Relaxed surfaces of Ti4Ni4Ge7 (I4/mmm)

Miller indices refer to the conventional cell with roughly a = 12.8 Å, c = 5.0 Å. A slab's termination, or an adsorbate's site, needn't be the most stable one. Unless it was free, the lattice is the bulk crystal's, which may come from another functional.

A (100) slab (28 Ge, 16 Ni and 16 Ti atoms), relaxed in PBEsol with the first 26 atoms held:
60
Lattice="5.0446 0 0 0 12.7942 0 0 0 26.2632" pbc="T T F"
Ge 2.522 0 10.944
Ge 2.522 3.824 11.174
Ge 2.522 8.97 11.174
Ti 2.522 6.397 11.332
Ni 1.261 1.915 11.832
Ni 3.783 1.915 11.832
Ni 1.261 10.879 11.832
Ni 3.783 10.879 11.832
Ti 0 4.672 12.022
Ti 0 8.122 12.022
Ge 0 0 12.516
Ge 2.522 1.231 13.747
Ge 0 2.803 13.747
Ti 2.522 3.982 13.747
Ge 1.253 6.397 13.747
Ge 3.792 6.397 13.747
Ti 2.522 8.812 13.747
Ge 0 9.991 13.747
Ge 2.522 11.563 13.747
Ge 0 0 14.978
Ti 0 4.672 15.472
Ti 0 8.122 15.472
Ni 1.261 1.915 15.662
Ni 3.783 1.915 15.662
Ni 1.261 10.879 15.662
Ni 3.783 10.879 15.662
Ge 2.522 3.561 7.239
Ge 0 5.096 7.173
Ge 0 7.698 7.173
Ge 2.522 9.233 7.239
Ge 1.239 0 7.529
Ge 3.806 0 7.529
Ti 0 2.468 7.511
Ti 0 10.327 7.511
Ge 2.522 6.397 8.355
Ti 2.522 1.765 9.105
Ti 2.522 11.029 9.105
Ni 1.262 4.526 9.258
Ni 3.782 4.526 9.258
Ni 1.262 8.268 9.258
Ni 3.782 8.268 9.258
Ti 0 0 9.923
Ge 0 2.631 9.979
Ge 0 10.163 9.979
Ge 0 6.397 10.086
Ti 2.522 6.397 16.127
Ge 2.522 3.861 16.222
Ge 2.522 8.933 16.222
Ge 2.522 0 16.816
Ge 0 6.397 17.412
Ti 0 0 17.466
Ge 0 2.532 17.988
Ge 0 10.263 17.988
Ti 2.522 2.169 18.143
Ni 1.284 4.528 18.059
Ni 3.761 4.528 18.059
Ni 1.284 8.266 18.059
Ni 3.761 8.266 18.059
Ti 2.522 10.626 18.143
Ge 2.522 6.397 18.932

A (100) slab (28 Ge, 16 Ni and 16 Ti atoms), relaxed in PBEsol:
60
Lattice="5.0446 0 0 0 12.7942 0 0 0 26.7034" pbc="T T F"
Ge 0 6.397 7.367
Ge 0 2.429 7.551
Ge 0 10.365 7.551
Ti 0 0 8.04
Ni 1.256 4.343 8.265
Ni 3.788 4.343 8.265
Ni 1.256 8.452 8.265
Ni 3.788 8.452 8.265
Ti 2.522 1.673 8.514
Ge 2.522 6.397 8.51
Ti 2.522 11.122 8.514
Ge 0 5.16 10.082
Ge 0 7.634 10.082
Ti 0 2.398 10.239
Ge 2.522 3.564 10.153
Ge 2.522 9.23 10.153
Ti 0 10.397 10.239
Ge 1.276 0 10.313
Ge 3.769 0 10.313
Ge 2.522 6.397 11.145
Ti 2.522 1.738 11.966
Ni 1.262 4.489 12.015
Ni 3.782 4.489 12.015
Ni 1.262 8.305 12.015
Ni 3.782 8.305 12.015
Ti 2.522 11.056 11.966
Ti 0 0 12.754
Ge 0 2.592 12.775
Ge 0 10.203 12.775
Ge 0 6.397 12.872
Ge 2.522 0 13.832
Ge 2.522 3.806 13.928
Ti 2.522 6.397 13.949
Ge 2.522 8.989 13.928
Ni 1.26 1.908 14.689
Ni 3.785 1.908 14.689
Ti 0 4.659 14.737
Ti 0 8.135 14.737
Ni 1.26 10.886 14.689
Ni 3.785 10.886 14.689
Ge 0 0 15.558
Ge 1.247 6.397 16.39
Ge 3.798 6.397 16.39
Ti 2.522 3.999 16.464
Ti 2.522 8.795 16.464
Ge 2.522 1.237 16.621
Ge 0 2.833 16.551
Ge 0 9.961 16.551
Ge 2.522 11.557 16.621
Ge 0 0 18.193
Ti 0 4.724 18.189
Ti 0 8.07 18.189
Ni 1.266 2.054 18.439
Ni 3.778 2.054 18.439
Ni 1.266 10.74 18.439
Ni 3.778 10.74 18.439
Ti 2.522 6.397 18.663
Ge 2.522 3.968 19.153
Ge 2.522 8.826 19.153
Ge 2.522 0 19.336

A (110) slab (28 Ge, 16 Ni and 16 Ti atoms), relaxed in PBEsol with the first 30 atoms held:
60
Lattice="5.0446 0 0 2.5223 9.0469 0 0 0 31.6959" pbc="T T F"
Ge 1.253 0 12.758
Ge 3.792 0 12.758
Ti 5.045 2.44 12.758
Ge 2.522 3.639 12.758
Ge 5.045 5.408 12.758
Ti 2.522 6.607 12.758
Ti 2.522 1.707 14.465
Ti 5.045 7.339 14.465
Ni 1.261 4.523 14.573
Ni 3.783 4.523 14.573
Ti 0 0 15.198
Ge 5.045 2.541 15.299
Ge 2.522 6.506 15.299
Ge 2.522 0 16.397
Ge 2.522 3.653 16.411
Ge 5.045 5.394 16.411
Ni 1.261 1.815 17.281
Ni 3.783 1.815 17.281
Ni 3.783 7.232 17.281
Ni 6.306 7.232 17.281
Ge 0 0 18.165
Ge 5.045 3.653 18.152
Ge 2.522 5.394 18.152
Ge 2.522 2.541 19.263
Ge 5.045 6.506 19.263
Ti 2.522 0 19.365
Ni 1.261 4.523 19.989
Ni 3.783 4.523 19.989
Ti 5.045 1.707 20.097
Ti 2.522 7.339 20.097
Ge 5.045 3.387 7.17
Ge 2.522 5.66 7.17
Ge 0 0 7.449
Ni 1.235 1.778 8.444
Ni 3.809 1.778 8.444
Ni 3.758 7.268 8.444
Ni 6.332 7.268 8.444
Ge 2.522 3.705 8.857
Ge 5.045 5.342 8.857
Ge 2.522 0 9.162
Ge 5.045 2.598 10.238
Ge 2.522 6.448 10.238
Ti 0 0 10.366
Ni 1.261 4.523 10.903
Ni 3.783 4.523 10.903
Ti 2.522 1.76 11.062
Ti 5.045 7.287 11.062
Ge 1.254 0 21.774
Ge 3.791 0 21.774
Ti 2.522 2.439 21.779
Ge 5.045 3.669 21.841
Ge 2.522 5.378 21.841
Ti 5.045 6.608 21.779
Ti 5.045 1.746 23.469
Ti 2.522 7.301 23.469
Ni 1.261 4.523 23.642
Ni 3.783 4.523 23.642
Ti 2.522 0 24.052
Ge 2.522 2.573 24.407
Ge 5.045 6.474 24.407

A (101) slab (42 Ge, 24 Ni and 24 Ti atoms), relaxed in PBEsol with the first 35 atoms held:
90
Lattice="9.3919 0 0 0.6774 9.3674 0 0 0 28.6946" pbc="T T F"
Ge 9.055 8.424 11.806
Ge 1.771 1.647 11.959
Ge 8.715 4.592 12.043
Ge 5.209 8.361 12.043
Ti 7.07 6.577 12.101
Ni 6.627 3.55 12.516
Ni 4.019 6.354 12.516
Ti 6.392 0.508 12.987
Ge 4.518 2.522 12.987
Ge 2.841 4.325 12.987
Ti 0.967 6.339 12.987
Ni 3.341 0.493 13.458
Ni 0.732 3.297 13.458
Ti 0.29 0.27 13.873
Ge 8.037 2.254 13.931
Ge 2.828 7.854 13.931
Ge 5.589 5.2 14.015
Ge 8.374 7.79 14.168
Ti 8.037 5.121 14.701
Ti 5.687 7.647 14.701
Ge 2.164 2.013 14.882
Ni 5.95 2.92 14.863
Ni 3.341 5.724 14.863
Ge 4.912 0.741 15.333
Ge 1.093 4.846 15.333
Ni 9.447 2.667 15.804
Ge 3.841 3.573 15.785
Ni 3.341 9.23 15.804
Ti 7.36 0.466 15.966
Ti 0.995 7.307 15.966
Ge 7.701 7.164 16.499
Ge 0.416 0.387 16.652
Ge 7.36 3.332 16.736
Ge 3.854 7.1 16.736
Ti 5.715 5.317 16.794
Ge 5.91 0.159 7.347
Ge 0.585 5.883 7.347
Ti 8.296 7.717 7.7
Ni 7.91 4.952 7.947
Ni 5.509 7.532 7.947
Ge 5.882 3.742 8.031
Ge 4.156 5.597 8.031
Ti 7.581 1.802 8.473
Ti 2.344 7.431 8.473
Ni 4.921 1.692 8.833
Ni 2.043 4.787 8.833
Ge 9.442 3.552 9.001
Ge 4.224 9.162 9.001
Ge 9.804 9.12 9.263
Ti 1.654 1.538 9.358
Ge 6.815 6.34 9.421
Ge 3.541 3.294 9.865
Ti 9.349 6.433 10.038
Ti 7.091 8.86 10.038
Ni 7.333 4.082 10.187
Ni 4.601 7.02 10.187
Ge 6.242 1.975 10.735
Ge 2.42 6.083 10.735
Ge 5.157 4.798 11.029
Ni 3.966 1.091 11.078
Ni 1.374 3.877 11.078
Ti 8.722 1.725 11.233
Ti 2.35 8.575 11.233
Ni 5.26 2.312 17.212
Ni 2.685 5.079 17.212
Ti 9.013 5.083 17.66
Ti 5.72 8.623 17.66
Ge 3.164 1.268 17.768
Ge 1.493 3.064 17.768
Ni 8.796 2.001 18.103
Ni 2.63 8.629 18.103
Ti 9.008 8.38 18.479
Ge 6.674 1.042 18.64
Ge 1.521 6.582 18.64
Ge 6.983 6.497 18.8
Ge 4.175 3.884 18.966
Ti 6.714 3.853 19.344
Ti 4.327 6.418 19.344
Ni 4.619 1.543 19.582
Ni 1.872 4.496 19.582
Ge 0.847 0.788 19.858
Ge 9.161 3.509 20.091
Ge 4.161 8.884 20.091
Ni 8.063 1.366 20.398
Ni 1.944 7.943 20.398
Ti 8.971 6.132 20.465
Ti 6.763 8.506 20.465
Ge 2.677 2.491 20.716
Ge 6.364 5.921 21.089
Ge 9.22 8.578 21.274

A (211) slab (42 Ge, 24 Ni and 24 Ti atoms), relaxed in PBEsol with the first 36 atoms held:
90
Lattice="9.3919 0 0 -2.0322 11.6178 0 0 0 26.6653" pbc="T T F"
Ni 7.982 2.454 10.988
Ti 0 5.145 11.007
Ge 7.621 0.026 11.134
Ge 2.448 5.494 11.602
Ti 0.677 0.376 11.729
Ni 2.087 3.066 11.747
Ge 5.873 2.229 12.096
Ti 7.07 6.952 12.082
Ge 2.828 9.182 12.129
Ni 3.341 11.507 12.121
Ge 3.125 0.883 12.197
Ge -1.018 9.336 12.32
Ni 4.019 7.156 12.507
Ti 5.687 9.682 12.75
Ti 0.967 7.527 12.796
Ge 0 2.834 12.869
Ni 7.305 3.979 12.88
Ge 5.196 5.109 12.896
Ge 3.519 3.46 13.624
Ni 1.41 4.59 13.639
Ti 7.747 1.042 13.723
Ge -0.677 5.735 13.651
Ti 0.995 10.505 13.77
Ni 4.696 1.413 14.013
Ge -1.691 10.851 14.2
Ge 5.589 7.686 14.323
Ti 1.645 1.617 14.438
Ge 2.841 6.34 14.424
Ni 3.341 8.68 14.399
Ge 3.854 11.005 14.391
Ni 6.627 5.503 14.772
Ti -1.355 8.194 14.791
Ge 6.267 3.075 14.918
Ge 1.093 8.543 15.386
Ti 8.715 3.424 15.513
Ni 0.732 6.115 15.531
Ge 7.006 8.789 7.463
Ti 0.032 8.888 8.15
Ge 5.304 10.787 8.149
Ge 4.34 6.165 8.247
Ge 2.585 9.515 8.307
Ge 0.379 6.18 8.418
Ni 4.839 8.482 8.376
Ti 8.325 3.969 8.607
Ni 5.691 4.29 8.743
Ge 6.562 2.045 8.834
Ti 7.057 6.689 9.038
Ge -0.719 11.35 9.018
Ni 8.62 0.852 9.187
Ti 2.381 4.573 9.178
Ge 4.829 0.362 9.604
Ge 0.746 2.599 9.747
Ti 2.441 7.414 9.896
Ni 2.724 1.37 9.982
Ti 7.072 9.599 10.069
Ni 4.045 10.024 10.245
Ge 4.259 3.182 10.359
Ge -0.276 7.734 10.439
Ge 6.928 4.689 10.639
Ni 4.664 5.633 10.633
Ge 5.18 7.95 10.607
Ti 0.982 10.206 10.633
Ge 3.538 0.608 15.906
Ni 4.044 2.927 15.884
Ge 1.783 3.89 15.876
Ti 5.711 9.996 15.892
Ge 8.999 0.835 16.092
Ge 4.43 5.354 16.149
Ni 2.635 10.152 16.289
Ni 5.935 7.123 16.533
Ti -0.405 10.604 16.5
Ti 6.304 1.166 16.643
Ge 7.987 5.98 16.767
Ge 3.856 8.188 16.94
Ti 6.355 4.021 17.338
Ni 0.212 7.668 17.397
Ge 7.467 8.651 17.359
Ti 1.669 1.895 17.48
Ge 2.199 6.472 17.721
Ni 3.024 4.261 17.783
Ti 0.389 4.605 17.919
Ni 3.97 0.144 18.136
Ge 8.339 2.412 18.107
Ge 4.414 2.445 18.272
Ge 4.092 10.784 18.273
Ni 5.513 9.013 18.399
Ge 1.42 9.465 18.409
Ti 6.764 11.272 18.377
Ni -0.805 9.461 19.098
Ge 1.846 0.023 19.163

A (301) slab (56 Ge, 32 Ni and 32 Ti atoms), relaxed in PBEsol:
120
Lattice="11.7942 0 0 4.8547 10.7487 0 0 0 27.7273" pbc="T T F"
Ge 14.595 6.377 7.379
Ge 9.324 2.887 7.63
Ge 6.492 7.297 7.653
Ti 7.791 5.001 7.889
Ge 16.23 10.426 7.859
Ni 4.328 8.097 8.106
Ge 13.887 8.981 8.11
Ni 9.259 0.612 8.16
Ge 4.421 2.773 8.239
Ni 10.941 4.41 8.447
Ni 8.534 8.18 8.451
Ge 12.252 6.385 8.619
Ge 10.848 8.574 8.628
Ti 6.956 2.216 8.797
Ti 4.843 5.344 8.774
Ti 1.975 4.23 8.978
Ti 4.534 0.037 9.08
Ti 11.474 1.817 9.252
Ge 9.453 6.104 9.35
Ti 6.412 9.719 9.285
Ni 12.301 10.232 9.481
Ge 2.475 1.629 9.602
Ni 14.405 7.113 9.721
Ni 9.139 3.582 10.009
Ni 7.054 6.817 10
Ge 6.776 4.375 10.151
Ge 8.976 1.213 10.33
Ge 4.858 7.676 10.302
Ti 15.308 9.863 10.452
Ge 11.502 4.012 10.617
Ge 8.397 8.816 10.642
Ge 6.058 0.807 10.946
Ti 4.562 2.946 10.946
Ge 3.221 5.173 10.975
Ge 12.993 8.436 11.028
Ni 12.798 5.978 11.21
Ni 10.75 9.22 11.199
Ge 0.848 0.553 11.393
Ge 10.596 6.84 11.407
Ni 7.507 2.557 11.615
Ni 5.422 5.787 11.614
Ti 3.485 0.253 11.918
Ti 1.665 3.086 11.922
Ti 10.495 2.033 12.243
Ge 9.005 4.34 12.223
Ge 7.665 6.409 12.229
Ti 6.171 8.737 12.257
Ti 14.982 7.683 12.528
Ti 13.158 10.505 12.552
Ni 11.211 4.97 12.871
Ni 9.155 8.165 12.861
Ge 6.021 3.882 12.969
Ge 15.858 10.239 13.057
Ni 5.906 1.501 13.241
Ni 3.8 4.759 13.244
Ge 3.565 2.302 13.397
Ge 13.397 5.595 13.509
Ge 10.599 9.913 13.506
Ti 12.07 7.802 13.594
Ge 8.256 1.942 13.869
Ge 5.157 6.717 13.859
Ti 1.343 0.857 14.133
Ge 11.81 3.064 14.218
Ge 7.668 9.495 14.221
Ge 9.847 6.357 14.33
Ni 9.612 3.9 14.484
Ni 7.507 7.158 14.486
Ge 14.204 9.169 14.67
Ge 7.391 4.777 14.758
Ni 4.258 0.494 14.867
Ni 2.201 3.689 14.856
Ti 10.224 0.977 15.199
Ti 5.109 8.903 15.175
Ge 5.748 2.25 15.498
Ge 4.408 4.32 15.504
Ti 14.712 6.627 15.484
Ti 12.097 10.671 15.471
Ti 11.747 5.573 15.805
Ti 9.927 8.407 15.809
Ni 7.99 2.872 16.114
Ni 5.905 6.102 16.112
Ge 2.816 1.82 16.321
Ge 12.564 8.106 16.334
Ni 12.409 2.681 16.517
Ni 7.518 10.188 16.529
Ge 0.419 0.224 16.699
Ge 10.192 3.486 16.753
Ti 8.85 5.713 16.782
Ge 7.355 7.852 16.781
Ge 13.705 4.648 17.11
Ge 9.87 10.592 17.085
Ti 14.753 9.545 17.275
Ge 8.554 0.983 17.425
Ge 4.436 7.446 17.397
Ge 6.636 4.284 17.576
Ni 6.359 1.842 17.727
Ni 4.273 5.077 17.718
Ni 10.802 1.546 18.007
Ge 10.938 7.03 18.125
Ni 5.966 9.176 18.247
Ge 3.96 2.556 18.378
Ti 11.856 9.689 18.443
Ti 13.732 6.842 18.475
Ti 8.878 8.622 18.647
Ti 11.438 4.429 18.749
Ti 6.456 6.444 18.93
Ti 8.57 3.316 18.953
Ge 2.564 0.085 19.099
Ge 1.161 2.274 19.108
Ni 4.879 0.479 19.277
Ni 2.472 4.25 19.28
Ge 8.992 5.886 19.488
Ni 9.084 0.562 19.621
Ni 4.153 8.048 19.567
Ge 16.175 10.427 19.617
Ti 5.621 3.658 19.838
Ge 13.831 8.982 19.868
Ge 6.92 1.362 20.074
Ge 4.088 5.772 20.097
Ge 10.612 2.282 20.348

A (411) slab (56 Ge, 32 Ni and 32 Ti atoms), relaxed in PBEsol:
120
Lattice="11.7942 0 0 3.703 13.2449 0 0 0 25.9257" pbc="T T F"
Ge 9.796 7.04 7.409
Ge 7.331 8.572 7.442
Ge 4.39 8.8 7.8
Ge 7.724 3.861 7.924
Ni 7.722 6.235 7.925
Ge 1.219 0.294 8.416
Ge 2.854 3.9 8.518
Ge 10.21 9.659 8.493
Ti 6.156 1.841 8.591
Ni 8.166 10.521 8.605
Ti 3.086 6.578 8.763
Ti 11.788 7.638 8.753
Ni 12.302 10.306 8.847
Ge 8.466 12.847 8.752
Ti 5.352 4.688 8.947
Ni 9.297 2.475 9.03
Ni 5.835 7.355 9.051
Ti 9.887 5.141 9.274
Ge 13.94 8.873 9.414
Ti 3.226 1.598 9.645
Ti 12.192 2.714 9.554
Ge 12.707 5.302 9.622
Ge 4.141 11.113 9.588
Ni 6.382 11.968 9.564
Ge 10.656 0.631 9.659
Ni 10.487 11.907 9.707
Ti 8.854 7.912 9.869
Ge 6.503 9.537 9.902
Ge 7.37 5.899 10.179
Ge 7.765 1.009 10.258
Ge 12.949 11.888 10.293
Ni 7.503 3.572 10.413
Ni 4.321 8.773 10.413
Ge 5.174 2.854 10.733
Ge 4.466 6.481 10.82
Ni 1.024 0.109 10.86
Ni 5.435 0.392 11.03
Ge 9.891 3.324 11.073
Ge 11.058 6.8 11.092
Ti 11.475 9.519 11.059
Ti 8.509 10.603 11.123
Ti 2.999 4.398 11.239
Ni 14.464 10.26 11.44
Ti 13.7 7.238 11.471
Ge 6.935 12.9 11.599
Ge 1.615 2.273 11.742
Ni 5.89 4.942 11.814
Ti 6.682 7.884 11.94
Ni 11.178 1.534 12.06
Ge 10.465 11.882 12.104
Ti 11.882 4.51 12.183
Ti 8.871 5.621 12.212
Ti 5.552 10.789 12.175
Ge 8.951 0.775 12.408
Ge 9.413 8.282 12.367
Ni 3.821 1.812 12.458
Ge 15.091 12.361 12.456
Ni 12.782 11.617 12.705
Ge 7.371 3.398 12.784
Ge 4.083 8.73 12.762
Ge 6.041 1.368 13.142
Ni 4.333 6.394 13.22
Ge 13.032 9.281 13.164
Ni 9.592 2.955 13.468
Ge 4.461 3.991 13.517
Ge 2.025 5.65 13.47
Ge 7.703 9.729 13.558
Ti 1.53 0.256 13.742
Ti 8.244 12.39 13.714
Ge 6.65 6.129 13.822
Ti 11.563 7.222 13.751
Ni 2.234 3.233 13.865
Ti 10.434 10.128 13.986
Ni 11.225 13.069 14.111
Ge 11.798 2.494 14.184
Ge 10.18 5.111 14.326
Ni 2.652 7.752 14.486
Ti 3.415 10.773 14.454
Ti 10.414 0.368 14.687
Ti 8.607 7.408 14.803
Ge 6.058 11.211 14.833
Ge 3.521 1.443 14.853
Ni 7.978 4.374 14.896
Ti 5.64 8.492 14.867
Ni 12.388 4.658 15.066
Ge 12.65 11.53 15.105
Ge 8.238 1.912 15.192
Ni 5.91 1.194 15.512
Ni 12.794 9.238 15.513
Ge 4.167 6.124 15.632
Ge 5.648 3.757 15.668
Ge 9.745 12.112 15.746
Ge 10.613 8.474 16.024
Ti 8.261 10.099 16.057
Ni 6.628 6.104 16.219
Ti 10.186 3.169 16.28
Ge 2.757 4.136 16.266
Ge 12.974 6.898 16.338
Ge 4.408 12.71 16.303
Ti 1.22 2.053 16.372
Ni 10.734 6.043 16.361
Ge 3.176 9.138 16.511
Ti 7.228 12.87 16.651
Ni 4.115 2.292 16.896
Ni 11.281 10.656 16.874
Ti 8.061 0.078 16.978
Ni 4.813 7.705 17.079
Ge 8.649 5.164 17.174
Ti 5.327 10.373 17.173
Ti 14.029 11.433 17.162
Ti 7.256 2.926 17.335
Ni 8.95 7.491 17.321
Ge 10.559 0.867 17.408
Ge 6.906 8.352 17.433
Ge 12.193 4.472 17.51
Ge 5.689 0.905 18.002
Ni 9.393 11.776 18.001
Ge 12.725 9.211 18.126
Ge 9.785 9.44 18.484
Ge 7.32 10.971 18.517

A (310) slab (42 Ge, 24 Ni and 24 Ti atoms), relaxed in PBEsol:
90
Lattice="5.0446 0 0 2.5223 20.2294 0 0 0 26.519" pbc="T T F"
Ge 2.522 3.195 7.358
Ge 2.522 11.033 7.527
Ge 2.522 14.602 7.769
Ti 5.045 15.263 7.799
Ti 2.522 17.241 7.877
Ge 5.045 4.724 8.011
Ge 5.045 17.856 7.99
Ge 5.045 1.604 8.161
Ti 5.045 10.277 8.217
Ti 2.522 5.666 8.611
Ni 3.773 19.778 8.566
Ni 6.316 19.778 8.566
Ni 3.818 12.755 8.669
Ni 6.271 12.755 8.669
Ge 1.255 8.026 9.276
Ge 3.79 8.026 9.276
Ni 1.259 3.236 9.585
Ni 3.786 3.236 9.585
Ge 2.522 1.21 9.698
Ti 2.522 10.307 10.05
Ni 3.821 16.706 10
Ni 6.268 16.706 10
Ge 5.045 14.492 10.056
Ge 2.522 18.663 10.132
Ti 5.045 5.861 10.376
Ge 5.045 11.457 10.377
Ge 2.522 12.973 10.67
Ge 2.522 4.769 10.936
Ti 5.045 0.828 10.963
Ti 5.045 19.215 11.045
Ti 5.045 9.116 11.475
Ge 2.522 15.358 11.48
Ge 5.045 3.287 11.596
Ti 2.522 7.311 11.603
Ti 2.522 2.16 12.133
Ge 5.045 16.896 12.12
Ni 3.774 11.757 12.397
Ni 6.315 11.757 12.397
Ge 5.045 13.791 12.359
Ge 2.522 9.717 12.515
Ti 2.522 17.913 12.532
Ge 5.045 6.901 12.704
Ni 1.251 4.816 12.948
Ni 3.794 4.816 12.948
Ge 1.258 0 13.26
Ge 3.787 0 13.26
Ni 3.773 15.413 13.571
Ni 6.316 15.413 13.571
Ge 2.522 13.328 13.815
Ti 5.045 2.316 13.987
Ge 5.045 10.513 14.004
Ni 1.252 8.473 14.122
Ni 3.793 8.473 14.122
Ge 2.522 6.438 14.16
Ge 2.522 3.333 14.399
Ti 5.045 18.069 14.386
Ti 5.045 12.918 14.916
Ge 2.522 16.942 14.923
Ge 5.045 4.871 15.039
Ti 2.522 11.113 15.044
Ti 2.522 1.014 15.474
Ge 5.045 15.461 15.583
Ti 2.522 19.401 15.556
Ge 5.045 7.256 15.849
Ge 2.522 8.772 16.142
Ti 2.522 14.368 16.143
Ge 5.045 1.566 16.387
Ni 1.299 3.523 16.519
Ni 3.746 3.523 16.519
Ge 2.522 5.738 16.463
Ti 5.045 9.923 16.469
Ge 5.045 19.02 16.821
Ni 3.781 16.994 16.934
Ni 6.308 16.994 16.934
Ge 3.777 12.204 17.243
Ge 6.312 12.204 17.243
Ni 1.296 7.474 17.85
Ni 3.749 7.474 17.85
Ti 5.045 14.563 17.908
Ni 1.251 0.451 17.953
Ni 3.794 0.451 17.953
Ti 2.522 9.952 18.302
Ge 2.522 18.625 18.358
Ge 2.522 2.373 18.529
Ge 2.522 15.505 18.508
Ti 5.045 2.989 18.642
Ti 2.522 4.967 18.72
Ge 5.045 5.628 18.75
Ge 5.045 9.197 18.992
Ge 5.045 17.034 19.161

A (321) slab (56 Ge, 32 Ni and 32 Ti atoms), relaxed in PBEsol with the first 48 atoms held:
120
Lattice="9.3919 0 0 -3.3869 15.1467 0 0 0 26.7927" pbc="T T F"
Ge 8.378 2.917 11.165
Ge 4.532 3.113 11.312
Ge 3.164 9.19 11.282
Ge 2.486 12.178 11.337
Ti 7.36 7.303 11.39
Ni 4.595 11.08 11.604
Ge 0.416 7.911 11.716
Ni 4.019 0.864 11.9
Ni 2.664 6.93 11.891
Ge 6.682 9.968 11.879
Ge 6.005 12.973 11.912
Ge 2.88 15.03 12.075
Ni -1.3 11.862 12.187
Ti 8.715 0.491 12.401
Ge 2.151 4.681 12.479
Ge 0.809 10.763 12.454
Ge 0.132 13.752 12.509
Ge 7.696 4.878 12.626
Ge 1.771 0.978 12.89
Ti 6.392 2.51 12.991
Ti 5.01 5.32 12.955
Ni 3.918 13.028 13.056
Ti 5.038 8.447 13.155
Ni 1.986 8.879 13.342
Ni 3.341 2.813 13.351
Ti 0.29 3.245 13.539
Ni -1.977 13.81 13.638
Ti 0.318 6.371 13.738
Ti -1.065 9.182 13.702
Ge 3.557 10.714 13.803
Ge 7.023 6.814 14.068
Ge 4.518 0.929 14.239
Ge 3.177 7.011 14.214
Ge 1.809 13.087 14.185
Ti 6.005 11.2 14.292
Ni 3.24 14.977 14.507
Ge -0.939 11.808 14.619
Ge 8.037 1.724 14.814
Ni 2.664 4.762 14.803
Ni 1.309 10.827 14.793
Ge 5.328 13.865 14.782
Ge 4.912 3.781 14.977
Ni 0.732 0.612 15.089
Ti 7.36 4.389 15.304
Ge 2.164 2.502 15.411
Ge 0.796 8.578 15.382
Ge -0.546 14.66 15.357
Ge 6.341 8.775 15.528
Ti 7.748 0.738 7.665
Ni 4.933 1.05 7.818
Ge 6.352 2.935 7.869
Ti 1.592 1.421 8.143
Ge 2.5 14.161 8.117
Ge 4.131 8.226 8.187
Ge -2.91 14.018 8.198
Ti -0.232 13.962 8.196
Ge 4.653 5.41 8.267
Ti -0.605 3.229 8.672
Ge 1.874 3.993 8.679
Ni 4.188 3.19 8.92
Ge -1.277 5.886 8.89
Ge -2.015 9.219 8.934
Ni 6.178 7.113 8.958
Ge 4.162 11.082 9.139
Ni 2.021 12.073 9.056
Ge 2.142 6.916 9.37
Ni -0.093 7.837 9.435
Ge 1.388 9.782 9.398
Ge 3.547 0.943 9.609
Ti 6.655 11.67 9.666
Ge 9.114 0.833 9.826
Ge -0.223 12.047 9.831
Ti 6.439 1.399 10.046
Ti 4.335 13.681 9.973
Ni 5.26 9.136 10.161
Ti 6.395 4.524 10.28
Ni 3.301 5.002 10.406
Ni 1.346 14.111 10.397
Ti -1.633 14.484 10.679
Ti 0.378 5.304 10.754
Ni -0.633 9.865 10.842
Ti 1.679 2.499 10.863
Ge 4.846 6.827 10.863
Ge 0.486 4.919 15.843
Ti 3.65 9.19 15.833
Ni 5.966 1.847 15.851
Ti 5.023 6.392 15.858
Ti 3.566 12.357 16.008
Ni 0.583 12.72 16.31
Ni 0.028 2.619 16.436
Ni 2.18 6.727 16.393
Ti -1.067 7.152 16.426
Ti -1.111 10.318 16.676
Ti -2.405 13.2 16.707
Ge 5.605 10.883 16.85
Ge 2.173 14.774 16.809
Ti 8.066 0.058 17.002
Ge 1.775 10.731 17.095
Ge 4.025 1.867 17.346
Ni 5.426 3.844 17.282
Ge 2.997 4.386 17.303
Ge 1.155 0.657 17.587
Ni -0.067 14.803 17.626
Ge 7.354 2.479 17.793
Ni -0.844 4.573 17.762
Ni 0.889 8.519 17.795
Ge 6.56 5.789 17.962
Ni 4.304 6.075 18.059
Ti 5.9 8.483 18.071
Ge 3.261 8.062 18.263
Ge 1.06 6.133 18.45
Ti 2.147 12.921 18.495
Ge 4.838 12.964 18.468
Ge 1 3.217 18.582
Ti 3.772 10.517 18.606
Ge -0.585 12.77 18.589
Ni -1.049 6.908 18.8
Ni 0.445 10.797 18.913
Ti 6.86 11.185 19.041
Ge -1.135 9.114 19.137
